Relaxed structures: RbPbAs

In RbPbAs, one Pb atom in 8 was replaced by Ga, Sb or Au. All runs used one cell of 24 atoms, in which the atoms and the lattice relaxed.

RbPbAs (P63mc), relaxed in PBEsol0 (VASP):
{"group": "P6_3mc", "cell": {"a": 4.255, "c": 12.968}, "sites": [["As", "2b", "1/3", "2/3", 0.3286], ["Pb", "2a", 0, 0, 0.2261], ["Rb", "2b", "1/3", "2/3", 0.0021]]}

Ga substituting for Pb in RbPbAs (P63mc), 1 in 8, relaxed in r2SCAN (our DFT code):
{"group": "P3m1", "cell": {"a": 8.731, "c": 12.966}, "sites": [["As", "1b", "1/3", "2/3", 0.162], ["As", "1c", "2/3", "1/3", 0.6574], ["As", "3d", 0.16, 0.3201, 0.6895], ["As", "3d", 0.3296, 0.1648, 0.1757], ["Ga", "1a", 0, 0, 0.7131], ["Pb", "1a", 0, 0, 0.2777], ["Pb", "3d", 0.0097, 0.5049, 0.2725], ["Pb", "3d", 0.5128, 0.0257, 0.7779], ["Rb", "1b", "1/3", "2/3", 0.5174], ["Rb", "1c", "2/3", "1/3", 0.0146], ["Rb", "3d", 0.1629, 0.3258, 0.994], ["Rb", "3d", 0.3305, 0.1653, 0.4917]]}

Ga substituting for Pb in RbPbAs (P63mc), 1 in 8, relaxed in PBEsol (our DFT code):
{"group": "P3m1", "cell": {"a": 8.649, "c": 12.825}, "sites": [["As", "1b", "1/3", "2/3", 0.1612], ["As", "1c", "2/3", "1/3", 0.6549], ["As", "3d", 0.1612, 0.3224, 0.689], ["As", "3d", 0.3297, 0.1649, 0.1743], ["Ga", "1a", 0, 0, 0.7159], ["Pb", "1a", 0, 0, 0.2779], ["Pb", "3d", 0.0094, 0.5047, 0.273], ["Pb", "3d", 0.5134, 0.0268, 0.7785], ["Rb", "1b", "1/3", "2/3", 0.5167], ["Rb", "1c", "2/3", "1/3", 0.0146], ["Rb", "3d", 0.1633, 0.3267, 0.9947], ["Rb", "3d", 0.3297, 0.1649, 0.4923]]}

Ga substituting for Pb in RbPbAs (P63mc), 1 in 8, relaxed in HSE06 (VASP):
{"group": "P3m1", "cell": {"a": 8.695, "c": 13.17}, "sites": [["As", "1b", "1/3", "2/3", 0.1632], ["As", "1c", "2/3", "1/3", 0.6579], ["As", "3d", 0.1609, 0.3218, 0.6891], ["As", "3d", 0.3289, 0.1645, 0.1761], ["Ga", "1a", 0, 0, 0.7071], ["Pb", "1a", 0, 0, 0.2771], ["Pb", "3d", 0.0092, 0.5046, 0.2715], ["Pb", "3d", 0.5131, 0.0262, 0.7771], ["Rb", "1b", "1/3", "2/3", 0.5193], ["Rb", "1c", "2/3", "1/3", 0.0164], ["Rb", "3d", 0.1637, 0.3274, 0.995], ["Rb", "3d", 0.3306, 0.1653, 0.4929]]}

Sb substituting for Pb in RbPbAs (P63mc), 1 in 8, relaxed in r2SCAN (our DFT code):
{"group": "P3m1", "cell": {"a": 8.699, "c": 13.089}, "sites": [["As", "1b", "1/3", "2/3", 0.167], ["As", "1c", "2/3", "1/3", 0.6686], ["As", "3d", 0.1656, 0.3312, 0.6749], ["As", "3d", 0.332, 0.166, 0.174], ["Pb", "1a", 0, 0, 0.2758], ["Pb", "3d", 0.0043, 0.5021, 0.2729], ["Pb", "3d", 0.5034, 0.0069, 0.7763], ["Rb", "1b", "1/3", "2/3", 0.4974], ["Rb", "1c", "2/3", "1/3", 0.0061], ["Rb", "3d", 0.1634, 0.3269, 0.9977], ["Rb", "3d", 0.3329, 0.1664, 0.4952], ["Sb", "1a", 0, 0, 0.7586]]}

Sb substituting for Pb in RbPbAs (P63mc), 1 in 8, relaxed in PBEsol (our DFT code):
{"group": "P3m1", "cell": {"a": 8.607, "c": 12.965}, "sites": [["As", "1b", "1/3", "2/3", 0.1657], ["As", "1c", "2/3", "1/3", 0.6669], ["As", "3d", 0.1659, 0.3318, 0.6739], ["As", "3d", 0.3319, 0.1659, 0.1728], ["Pb", "1a", 0, 0, 0.2764], ["Pb", "3d", 0.0044, 0.5022, 0.2732], ["Pb", "3d", 0.5039, 0.0078, 0.777], ["Rb", "1b", "1/3", "2/3", 0.4974], ["Rb", "1c", "2/3", "1/3", 0.0069], ["Rb", "3d", 0.1636, 0.3272, 0.9985], ["Rb", "3d", 0.3327, 0.1663, 0.4957], ["Sb", "1a", 0, 0, 0.7599]]}

Au substituting for Pb in RbPbAs (P63mc), 1 in 8, spin-polarized, relaxed in r2SCAN (our DFT code):
{"group": "P3m1", "cell": {"a": 8.687, "c": 12.916}, "sites": [["As", "1b", "1/3", "2/3", 0.1627], ["As", "1c", "2/3", "1/3", 0.6672], ["As", "3d", 0.166, 0.332, 0.6854], ["As", "3d", 0.3308, 0.1654, 0.1737], ["Au", "1a", 0, 0, 0.7165], ["Pb", "1a", 0, 0, 0.2774], ["Pb", "3d", 0.0067, 0.5033, 0.2729], ["Pb", "3d", 0.5059, 0.0119, 0.7809], ["Rb", "1b", "1/3", "2/3", 0.5073], ["Rb", "1c", "2/3", "1/3", 0.0069], ["Rb", "3d", 0.1611, 0.3222, 0.9909], ["Rb", "3d", 0.3298, 0.1649, 0.4989]]}

Au substituting for Pb in RbPbAs (P63mc), 1 in 8, spin-polarized, relaxed in PBEsol (our DFT code):
{"group": "P3m1", "cell": {"a": 8.622, "c": 12.749}, "sites": [["As", "1b", "1/3", "2/3", 0.1614], ["As", "1c", "2/3", "1/3", 0.6654], ["As", "3d", 0.1658, 0.3316, 0.6851], ["As", "3d", 0.3308, 0.1654, 0.1727], ["Au", "1a", 0, 0, 0.7167], ["Pb", "1a", 0, 0, 0.2778], ["Pb", "3d", 0.0071, 0.5035, 0.2733], ["Pb", "3d", 0.5062, 0.0124, 0.7812], ["Rb", "1b", "1/3", "2/3", 0.509], ["Rb", "1c", "2/3", "1/3", 0.0072], ["Rb", "3d", 0.1614, 0.3228, 0.9914], ["Rb", "3d", 0.3296, 0.1648, 0.4993]]}

Au substituting for Pb in RbPbAs (P63mc), 1 in 8, spin-polarized, relaxed in PBEsol0 (VASP):
{"group": "P3m1", "cell": {"a": 8.509, "c": 12.825}, "sites": [["As", "1b", "1/3", "2/3", 0.1626], ["As", "1c", "2/3", "1/3", 0.6663], ["As", "3d", 0.1668, 0.3336, 0.6857], ["As", "3d", 0.3305, 0.1652, 0.1733], ["Au", "1a", 0, 0, 0.717], ["Pb", "1a", 0, 0, 0.2777], ["Pb", "3d", 0.0067, 0.5033, 0.2731], ["Pb", "3d", 0.5063, 0.0126, 0.7815], ["Rb", "1b", "1/3", "2/3", 0.507], ["Rb", "1c", "2/3", "1/3", 0.007], ["Rb", "3d", 0.1617, 0.3234, 0.9907], ["Rb", "3d", 0.3297, 0.1648, 0.4987]]}

Au substituting for Pb in RbPbAs (P63mc), 1 in 8, spin-polarized, relaxed in HSE06 (VASP):
{"group": "P3m1", "cell": {"a": 8.646, "c": 13.097}, "sites": [["As", "1b", "1/3", "2/3", 0.1642], ["As", "1c", "2/3", "1/3", 0.6676], ["As", "3d", 0.1666, 0.3333, 0.6853], ["As", "3d", 0.3306, 0.1653, 0.1733], ["Au", "1a", 0, 0, 0.7148], ["Pb", "1a", 0, 0, 0.2758], ["Pb", "3d", 0.0057, 0.5029, 0.2717], ["Pb", "3d", 0.5058, 0.0116, 0.7798], ["Rb", "1b", "1/3", "2/3", 0.508], ["Rb", "1c", "2/3", "1/3", 0.0074], ["Rb", "3d", 0.1628, 0.3255, 0.9927], ["Rb", "3d", 0.3302, 0.1651, 0.5001]]}
